Relaxed point defects in GaP (F-43m)

Each is one defect in a periodic cell, named by the atoms that it adds and removes. Nearby atoms may have rearranged, and its site needn't be the most stable one. Unless it was free, the lattice is the bulk crystal's, which may come from another functional.

P in place of one Ga atom (Ga63P65, charge +2), relaxed in r2SCAN:
128
Lattice="-10.904 0 10.904 0 10.904 10.904 -10.904 10.904 0" pbc="T T T"
Ga -5.451 5.453 0.005
Ga -2.738 2.739 0.052
Ga -8.167 8.167 0.055
Ga -2.735 0.054 2.735
Ga -5.461 2.733 2.734
Ga -0.053 2.739 2.738
Ga -8.168 5.44 2.736
Ga -2.734 5.46 2.735
Ga -10.848 8.167 2.739
Ga -5.441 8.167 2.736
Ga -8.164 10.851 2.74
P -4.089 4.087 4.09
P -6.813 6.812 4.091
P -9.536 9.538 4.107
P -12.265 12.267 4.106
Ga -8.17 2.733 5.443
Ga -2.736 8.167 5.442
Ga -5.452 0.002 5.452
Ga -2.734 2.733 5.462
Ga -5.452 5.449 5.453
Ga -10.899 5.453 5.453
Ga -0.005 5.453 5.451
Ga -13.629 8.182 5.453
Ga -8.167 8.167 5.464
Ga -10.902 10.903 5.468
Ga -5.452 10.898 5.452
Ga -8.18 13.63 5.456
P -6.814 4.087 6.815
P -9.542 6.813 6.816
P -4.09 6.812 6.814
P -12.268 9.539 6.815
P -6.814 9.542 6.815
P -14.994 12.264 6.814
P -9.538 12.269 6.817
P -12.264 14.993 6.814
Ga -8.169 0.054 8.169
Ga -10.852 2.739 8.165
Ga -5.443 2.733 8.171
Ga -2.735 5.44 8.17
Ga -13.629 5.456 8.179
Ga -8.169 5.46 8.17
Ga -16.355 8.182 8.18
Ga -10.903 8.18 8.179
Ga -5.462 8.167 8.169
Ga -0.055 8.167 8.166
Ga -13.629 10.906 8.179
Ga -8.179 10.902 8.18
Ga -2.741 10.852 8.163
Ga -10.906 13.629 8.18
Ga -5.456 13.63 8.18
Ga -8.181 16.355 8.181
P -9.542 4.104 9.541
P -12.269 6.816 9.539
P -6.815 6.814 9.543
P -14.993 9.539 9.54
P -9.54 9.54 9.541
P -4.105 9.54 9.538
P -17.703 12.266 9.543
P -12.267 12.266 9.541
P -6.816 12.269 9.539
P -14.995 14.993 9.544
P -9.539 14.991 9.54
P -12.268 17.701 9.54
Ga -2.737 8.168 10.849
P -10.905 0.005 10.903
Ga -8.167 2.738 10.852
Ga -10.904 5.468 10.904
Ga -5.453 5.453 10.9
Ga -13.629 8.18 10.905
Ga -8.179 8.18 10.903
Ga -16.341 10.903 10.906
Ga -10.904 10.903 10.904
Ga -5.467 10.904 10.902
Ga -13.628 13.629 10.902
Ga -8.18 13.628 10.906
Ga -10.903 16.341 10.904
P -20.507 12.201 12.206
P -12.201 20.506 12.203
P -12.266 4.104 12.267
P -14.992 6.813 12.266
P -9.539 6.815 12.269
P -17.702 9.538 12.271
P -12.267 9.54 12.268
P -6.814 9.54 12.268
P -14.991 12.269 12.27
P -9.541 12.266 12.267
P -4.104 12.267 12.265
P -17.732 14.98 12.269
P -12.269 14.992 12.269
P -6.813 14.993 12.265
P -14.977 17.734 12.268
P -9.538 17.701 12.27
Ga -8.179 5.455 13.629
Ga -10.905 8.18 13.629
Ga -5.452 8.182 13.628
Ga -13.629 10.902 13.629
Ga -8.179 10.905 13.629
Ga -16.353 13.63 13.627
Ga -10.902 13.629 13.628
Ga -13.627 16.355 13.627
P -12.265 6.814 14.993
P -14.994 9.542 14.994
P -9.54 9.54 14.993
P -17.732 12.271 14.981
P -12.269 12.269 14.991
P -6.814 12.265 14.994
P -20.442 14.98 14.981
P -14.993 14.995 14.992
P -9.543 14.993 14.995
P -17.718 17.721 14.993
P -12.268 17.733 14.978
P -14.978 20.445 14.978
Ga -10.906 10.904 16.341
Ga -8.18 8.182 16.355
Ga -13.628 13.63 16.351
Ga -16.356 16.358 16.356
P -12.271 9.539 17.702
P -14.981 12.272 17.731
P -9.543 12.267 17.703
P -17.72 14.995 17.72
P -12.271 14.98 17.731
P -20.444 17.733 17.734
P -14.994 17.721 17.719
P -17.734 20.445 17.734
P -14.981 14.981 20.442
P -17.734 17.734 20.444
P -12.206 12.203 20.506
P -20.509 20.506 20.51
